Relaxed surfaces of Nb6As5S4 (P-62m)

Miller indices refer to the conventional cell with roughly a = 6.0 Å, c = 9.6 Å. A slab's termination, or an adsorbate's site, needn't be the most stable one. Unless it was free, the lattice is the bulk crystal's, which may come from another functional.

A (0001) slab (10 As, 12 Nb and 8 S atoms), relaxed in r2SCAN:
30
Lattice="5.9307 0 0 -2.9653 5.1361 0 0 0 31.0022" pbc="T T F"
As 0 0 7.46
S 2.965 1.712 7.582
S 0 3.424 7.582
Nb 1.999 0 9.072
Nb -1 1.731 9.072
Nb 1.966 3.405 9.072
As 2.965 1.712 10.849
As 0 3.424 10.849
As 0 0 10.863
Nb 2.011 0 12.605
Nb -1.005 1.742 12.605
Nb 1.96 3.395 12.605
S 2.965 1.712 14.062
S 0 3.424 14.062
As 0 0 14.275
As 0 0 16.727
S 2.965 1.712 16.94
S 0 3.424 16.94
Nb 2.011 0 18.397
Nb -1.005 1.742 18.397
Nb 1.96 3.395 18.397
As 0 0 20.14
As 2.965 1.712 20.153
As 0 3.424 20.153
Nb 1.999 0 21.93
Nb -1 1.731 21.93
Nb 1.966 3.405 21.93
S 2.965 1.712 23.421
S 0 3.424 23.421
As 0 0 23.542
